Crystal record: TaNbPd3 (P4mm)

This crystal was modelled from Ta2Ni3 (P4/nmm; itself a constructed crystal) by making a 1 + 1 superlattice of Ta and Nb (100) planes, then replacing Ni by Pd.

Structure relaxed by r2SCAN in the program VASP. Relaxed separately: PBEsol (VASP) and the machine-learned potential PET-OMat-S.

Computing times, on virtual CPUs of a shared Intel Xeon server
Method | k-points | One run
r2SCAN (VASP) | 10×10×2 | 3.6 min on 4 CPUs
PBEsol (VASP) | 10×10×2 | 3.4 min on 1 CPU
OFR2 (VASP) | 10×10×2 | 2.3 min on 4 CPUs
PET-OMat-S | n/a | under 1 s on 1 CPU
One run is the wall time to compute the 10-atom cell from scratch, at fixed geometry with those k-points, plus any analysis of its bands, orbitals and charges, which differs between methods.

The density of states is a broadened average over interpolated bands, and can be 20% or more from the value at the Fermi level itself.

Formation energy (eV/atom): r2SCAN gives −0.385, PBEsol gives −0.384, PET-OMat-S gives −0.380
Volume per atom (Å³): r2SCAN gives 16.14, PBEsol gives 15.78, PET-OMat-S gives 16.42
Bulk modulus (GPa): PET-OMat-S gives 188
Density of states at E_F (states/eV per atom): r2SCAN gives 0.61, PBEsol gives 0.69

It has no band gap in r2SCAN, and the states at the Fermi level are mainly Nb d, Pd d and Ta d.

At 0 K, PET-OMat-S finds no imaginary vibration in a supercell of 40 atoms.

The crystal is tetragonal (P4mm). Its primitive cell in POSCAR format:
TaNbPd3
1.0
0 3.3405 0
0 0 3.3405
14.4653 0 0
Pd Nb Ta
6 2 2
Direct
0 0.5 0.741
0.5 0 0.2582
0 0.5 0.5512
0.5 0 0.4494
0 0.5 0.1528
0.5 0 0.8469
0 0.5 0.9401
0 0.5 0.3536
0.5 0 0.0603
0.5 0 0.6466